Relaxed structures: Pm-3m YZn(110) on R3m InSe(0001)

4 cells of YZn(110) on 5 of InSe(0001), with [001] along [10-10]; the film is strained by +0.1% and −2.0% in the plane and +0.9% along its normal. The learned potential PET-MAD placed the film on the substrate, for up to three pairs of terminations. DFT then relaxed up to 6 Å on each side of the interface, with the rest of the substrate held and the rest of the film rigid, and the same atoms of each slab alone.

The interface (30 In, 30 Se, 20 Y and 20 Zn atoms), relaxed in r2SCAN+rVV10:
100
Lattice="0 6.9663 0 -10.055 -3.4832 0 0 0 48" pbc="T T F"
Se -10.05 -3.477 6.775
Se -8.039 0.006 6.775
Se -4.017 0.006 6.775
Se -6.028 3.489 6.775
Se -2.006 3.489 6.775
In -10.05 -1.155 8.048
In -6.028 -1.155 8.048
In -8.039 2.328 8.048
In -4.017 2.328 8.048
In -2.006 5.812 8.048
In -6.033 -1.161 10.844
In -8.044 2.322 10.844
In -4.022 2.322 10.844
In 0 2.322 10.844
In -2.011 5.805 10.844
Se -8.044 0 12.114
Se -4.022 0 12.114
Se 0 0 12.114
Se -6.033 3.483 12.114
Se -2.011 3.483 12.114
Se -6.033 -1.161 15.219
Se -8.044 2.322 15.219
Se -4.022 2.322 15.219
Se 0 2.322 15.219
Se -2.011 5.805 15.219
In -8.044 -2.322 16.488
In -6.033 1.161 16.488
In -2.011 1.161 16.488
In -4.022 4.644 16.488
In 0 4.644 16.488
In -8.044 -2.322 19.276
In -6.033 1.161 19.276
In -2.011 1.161 19.276
In -4.022 4.644 19.276
In 0 4.644 19.276
Se -6.033 -1.161 20.547
Se -8.044 2.322 20.547
Se -4.022 2.322 20.547
Se 0 2.322 20.547
Se -2.011 5.805 20.547
Se -8.044 -2.322 23.651
Se -6.033 1.161 23.651
Se -2.011 1.161 23.651
Se -4.022 4.644 23.651
Se 0 4.644 23.651
In -8.044 -0.009 24.939
In -10.05 -3.479 24.974
In -4.022 -0.002 24.958
In -6.04 3.488 24.974
In -2.011 3.482 24.957
In -6.048 -1.067 27.13
In -8.071 2.299 27.063
In -0.034 2.397 27.133
In -4.067 2.31 27.161
In -2.032 5.788 27.152
Se -8.059 -2.275 28.74
Se -9.905 1.212 29.078
Se -6.219 1.216 29.075
Se -1.976 1.226 29.07
Se -4.095 4.718 29.062
Y -8.07 -0.468 30.808
Y -8.084 2.904 30.863
Y -3.014 -0.538 31.018
Y -3.09 2.943 31.015
Zn -0.553 1.269 31.39
Zn -5.548 4.719 31.39
Zn -5.563 1.181 31.46
Zn -0.539 4.632 31.458
Zn -8.087 1.191 33.407
Zn -8.085 -2.261 33.504
Zn -3.018 1.207 33.573
Zn -3.098 4.693 33.574
Y -5.578 -0.542 33.731
Y -0.536 2.942 33.737
Y -5.587 2.961 33.725
Y -0.527 6.443 33.721
Y -8.084 -0.534 36.188
Y -3.057 -0.534 36.188
Zn -5.57 1.208 36.188
Zn -0.543 1.208 36.188
Y -8.084 2.949 36.188
Y -3.057 2.949 36.188
Zn -5.57 4.691 36.188
Zn -0.543 4.691 36.188
Zn -8.079 -2.274 38.748
Y -5.57 -0.533 38.697
Zn -8.079 1.209 38.748
Zn -3.052 1.209 38.748
Y -5.57 2.95 38.697
Y -0.543 2.95 38.697
Zn -3.052 4.692 38.748
Y -0.543 6.434 38.697
Y -8.082 -0.538 41.219
Y -3.054 -0.538 41.219
Zn -5.572 1.205 41.168
Zn -0.544 1.205 41.168
Y -8.082 2.945 41.219
Y -3.054 2.945 41.219
Zn -5.572 4.688 41.168
Zn -0.544 4.688 41.168

The strained slab of Pm-3m YZn(110) alone (20 Y and 20 Zn atoms), relaxed in r2SCAN+rVV10:
40
Lattice="0 6.9663 0 -10.055 -3.4832 0 0 0 24" pbc="T T F"
Y -8.095 -0.542 6.973
Y -3.06 -0.542 6.972
Y -8.089 2.941 6.974
Y -3.069 2.942 6.975
Zn -5.579 1.184 7.068
Zn -0.551 1.204 7.068
Zn -5.579 4.698 7.068
Zn -0.551 4.678 7.069
Zn -8.091 -2.283 9.43
Zn -8.091 1.197 9.43
Zn -3.063 1.197 9.43
Zn -3.063 4.684 9.43
Y -5.577 -0.544 9.514
Y -5.577 2.939 9.505
Y -0.552 2.939 9.511
Y -0.548 6.422 9.507
Y -8.094 -0.542 12.008
Y -3.066 -0.542 12.008
Zn -5.58 1.2 12.008
Zn -0.552 1.2 12.008
Y -8.094 2.941 12.008
Y -3.066 2.941 12.008
Zn -5.58 4.683 12.008
Zn -0.552 4.683 12.008
Y -5.58 -0.541 14.517
Y -5.58 2.942 14.517
Y -0.552 2.942 14.517
Y -0.552 6.426 14.517
Zn -8.089 -2.282 14.568
Zn -8.089 1.201 14.568
Zn -3.061 1.201 14.568
Zn -3.061 4.684 14.568
Y -8.092 -0.546 17.039
Y -3.064 -0.546 17.039
Zn -5.581 1.197 16.988
Zn -0.554 1.197 16.988
Y -8.092 2.937 17.039
Y -3.064 2.937 17.039
Zn -5.581 4.68 16.988
Zn -0.554 4.68 16.988
